Relaxed structures: Ce(001) on BaO-ended BaZrO3(001) (cubic perovskite structure)

The metal film is strained to fit the substrate, and the learned potential PET-MAD placed it. DFT then relaxed the substrate's upper half and the film's two nearest planes, with the rest of the film rigid.

The interface (10 Ba, 32 Ce, 30 O and 10 Zr atoms), relaxed in r2SCAN+rVV10:
82
Lattice="4.1933 8.3866 0 -8.3866 4.1933 0 0 0 27.0541" pbc="T T F"
O -4.193 2.097 5.503
Zr -2.096 2.097 5.516
O 0 2.097 5.503
O -6.29 4.193 5.5
O -2.097 4.193 5.5
O 2.097 4.193 5.5
Zr -6.29 6.29 5.516
O -4.193 6.29 5.503
Zr -2.096 6.29 5.516
O 0 6.29 5.503
Zr 2.097 6.29 5.516
O -2.097 8.386 5.5
O 2.096 8.386 5.5
O -4.194 10.483 5.503
Zr -2.096 10.483 5.516
Ba 0 0 7.491
O -2.097 2.097 7.491
Ba -4.193 4.193 7.491
Ba 0 4.193 7.491
O -6.29 6.29 7.491
O -2.097 6.29 7.491
O 2.097 6.29 7.491
Ba -4.193 8.387 7.491
Ba 0 8.387 7.491
O -2.097 10.483 7.491
Zr -2.079 2.086 9.638
O 0.011 2.084 9.59
O -6.299 4.188 9.633
O -2.1 4.192 9.646
O 2.075 4.187 9.612
Zr -6.297 6.281 9.625
O -4.207 6.279 9.589
Zr -2.113 6.297 9.638
O -0.012 6.295 9.623
Zr 2.08 6.292 9.629
O -2.11 8.395 9.582
O 2.101 8.375 9.606
O -4.207 10.482 9.603
Zr -2.099 10.476 9.627
O -0.001 10.48 9.671
Ba -4.24 8.393 11.459
Ba -4.173 4.152 11.596
Ba -0.048 4.233 11.566
Ba 0.02 8.385 11.572
Ba -4.161 12.545 11.563
O -1.955 2.039 11.701
O 2.083 6.247 11.745
O -2.175 6.372 11.714
O -2.216 10.476 11.731
O -6.262 6.3 11.753
Ce -1.701 1.806 14.064
Ce 2.043 6.318 14.145
Ce -6.278 6.478 14.09
Ce -2.411 6.635 14.121
Ce -2.301 10.237 14.072
Ce 0.409 8.477 14.846
Ce -4.279 3.495 15.007
Ce -1.093 4.426 14.972
Ce 0.983 3.073 16.339
Ce -7.169 4.242 16.479
Ce -4.584 8.636 16.514
Ce 2.83 7.405 16.618
Ce -1.709 9.472 16.616
Ce -3.753 5.445 16.823
Ce -2.415 2.324 17.009
Ce -0.485 6.381 17.048
Ce -0.438 1.227 19.061
Ce -4.632 3.324 19.061
Ce -1.487 4.372 19.061
Ce 1.658 5.421 19.061
Ce -5.68 6.469 19.061
Ce -2.535 7.517 19.061
Ce 0.61 8.565 19.061
Ce -3.583 10.662 19.061
Ce -2.535 2.275 21.371
Ce 0.61 3.324 21.371
Ce -6.728 4.372 21.371
Ce -3.583 5.42 21.371
Ce -0.438 6.469 21.371
Ce 2.707 7.517 21.371
Ce -4.632 8.565 21.371
Ce -1.487 9.614 21.371

The strained film alone (32 Ce atoms), relaxed in r2SCAN+rVV10:
32
Lattice="4.1933 8.3866 0 -8.3866 4.1933 0 0 0 27.0541" pbc="T T F"
Ce 1.901 5.614 14.448
Ce -5.352 6.459 14.438
Ce 0.929 8.565 14.444
Ce -0.685 1.064 14.462
Ce -4.389 3.522 14.451
Ce -1.778 4.369 14.471
Ce -2.774 7.355 14.47
Ce -3.877 10.65 14.467
Ce 0.626 3.325 16.627
Ce -1.491 9.62 16.636
Ce -6.739 4.373 16.722
Ce -0.449 6.47 16.71
Ce -2.542 2.271 16.822
Ce -4.642 8.564 16.834
Ce -3.582 5.419 16.938
Ce 2.701 7.517 16.931
Ce -0.438 1.227 19.061
Ce -4.632 3.324 19.061
Ce -1.487 4.372 19.061
Ce 1.658 5.421 19.061
Ce -5.68 6.469 19.061
Ce -2.535 7.517 19.061
Ce 0.61 8.565 19.061
Ce -3.583 10.662 19.061
Ce -2.535 2.275 21.371
Ce 0.61 3.324 21.371
Ce -6.728 4.372 21.371
Ce -3.583 5.42 21.371
Ce -0.438 6.469 21.371
Ce 2.707 7.517 21.371
Ce -4.632 8.565 21.371
Ce -1.487 9.614 21.371

The substrate's slab alone (10 Ba, 30 O and 10 Zr atoms), relaxed in r2SCAN+rVV10:
50
Lattice="4.1933 8.3866 0 -8.3866 4.1933 0 0 0 27.0541" pbc="T T F"
O -4.193 2.097 5.502
Zr -2.096 2.097 5.516
O 0 2.097 5.502
O -6.29 4.193 5.5
O -2.097 4.193 5.5
O 2.097 4.193 5.5
Zr -6.29 6.29 5.516
O -4.193 6.29 5.502
Zr -2.096 6.29 5.516
O 0 6.29 5.502
Zr 2.097 6.29 5.516
O -2.097 8.386 5.5
O 2.096 8.386 5.5
O -4.194 10.483 5.502
Zr -2.096 10.483 5.516
Ba 0 0 7.491
O -2.097 2.097 7.491
Ba -4.193 4.193 7.491
Ba 0 4.193 7.491
O -6.29 6.29 7.491
O -2.097 6.29 7.491
O 2.097 6.29 7.491
Ba -4.193 8.387 7.491
Ba 0 8.387 7.491
O -2.097 10.483 7.491
O 0 2.095 9.643
O -6.29 4.193 9.643
O -2.096 4.193 9.643
O 2.097 4.193 9.643
O -4.193 6.289 9.643
O 0 6.289 9.643
O -2.096 8.386 9.643
O 2.097 8.386 9.643
O -4.193 10.482 9.643
O 0 10.482 9.643
Zr -2.098 2.1 9.67
Zr -6.291 6.294 9.67
Zr -2.098 6.294 9.67
Zr 2.095 6.294 9.67
Zr -2.098 10.487 9.67
Ba -0.007 0.018 11.555
Ba -4.2 4.212 11.555
Ba -0.007 4.212 11.555
Ba -4.2 8.405 11.555
Ba -0.006 8.405 11.555
O -2.091 2.08 11.696
O -6.284 6.274 11.696
O -2.091 6.274 11.696
O 2.103 6.274 11.696
O -2.091 10.467 11.696

The strained film alone (32 Ce atoms), relaxed in r2SCAN+rVV10:
32
Lattice="4.1933 8.3866 0 -8.3866 4.1933 0 0 0 27.0541" pbc="T T F"
Ce -0.603 1.556 13.906
Ce -4.791 3.651 13.907
Ce -1.656 4.681 13.907
Ce 1.498 5.747 13.907
Ce -5.846 6.783 13.907
Ce -2.7 7.846 13.906
Ce 0.443 8.879 13.907
Ce -3.753 10.971 13.907
Ce -2.717 2.595 16.212
Ce 0.429 3.646 16.211
Ce -6.911 4.691 16.208
Ce -3.764 5.742 16.211
Ce -0.62 6.788 16.209
Ce 2.527 7.839 16.211
Ce -4.813 8.884 16.212
Ce -1.667 9.935 16.211
Ce -0.637 1.528 18.46
Ce -4.83 3.625 18.46
Ce -1.686 4.673 18.46
Ce 1.459 5.722 18.46
Ce -5.879 6.77 18.46
Ce -2.734 7.818 18.46
Ce 0.411 8.866 18.46
Ce -3.782 10.963 18.46
Ce -2.734 2.577 20.771
Ce 0.411 3.625 20.771
Ce -6.927 4.673 20.771
Ce -3.782 5.722 20.771
Ce -0.637 6.77 20.771
Ce 2.508 7.818 20.771
Ce -4.83 8.866 20.771
Ce -1.686 9.915 20.771
